Monoclinic Na3AgAu2F6 from first principles

Na3AgAu2F6 was modelled from NaAgF2 (C2/m; itself a constructed crystal) by replacing 66.7% of the Ag by Au in an ordered pattern.

How was it computed?
The geometry is from PBEsol (our DFT code, 420 eV cutoff) under symmetry constraints. Single-point runs followed with G0W0@PBEsol (VASP).

Computing times, on virtual CPUs of a shared AMD EPYC server
Method | k-points | One run
PBEsol (our DFT code) | 5×5×4 | 39 s on 1 CPU
r2SCAN (our DFT code) | 5×5×4 | 34 s on 1 CPU
SCAN0 (VASP) | 3×3×2 | not given
HSE06 (Quantum ESPRESSO) | 3×3×2 | not given
G0W0@PBEsol (VASP) | 3×3×2 | not given
evGW0@r2SCAN (VASP) | 3×3×2 | not given
One run is the wall time to compute the 12-atom cell from scratch, at fixed geometry with those k-points, plus any analysis of its bands, orbitals and charges, which differs between methods.

The G0W0@PBEsol gap is rough, as its basis and k-mesh aren't fully converged.

Where are the atoms?
The crystal is monoclinic (C2/m). Its primitive cell in extended XYZ format, in Å:
12
Lattice="2.819 4.8667 -0.0189 -2.819 4.8667 0.0189 -1.8331 0 6.5347" pbc="T T T"
F -0.925 4.849 1.265
F -0.925 8.129 1.265
F -0.957 1.622 1.185
F -0.908 4.849 5.27
F -0.908 8.129 5.27
F -0.876 1.622 5.35
Na 0 0.027 0
Na 0 3.217 0
Na 0 6.489 0
Au -0.917 4.846 3.267
Au -0.917 8.132 3.267
Ag -0.917 1.622 3.267

What does the calculation predict?
Property | Method and value
Band gap (eV) | PBEsol gives 1.76, G0W0@PBEsol gives 3.47
Formation energy (eV/atom) | PBEsol gives −1.721
Volume per atom (Å³) | PBEsol gives 14.91
Bulk modulus (GPa) | PBEsol gives 42

In PBEsol the gap is direct in this ordered cell; the valence edge is mainly Au d. The self-consistent evGW0@r2SCAN in the program VASP gives a band gap of 4.16 eV.

What is known of its stability?
At 0 K, PBEsol finds a vibration that is very soft or unstable, though r2SCAN in our DFT code finds no imaginary vibration at the zone centre. Its PBEsol energy of mixing from NaAgF2 and NaAuF2 in the C2/m structure is −11 meV/atom.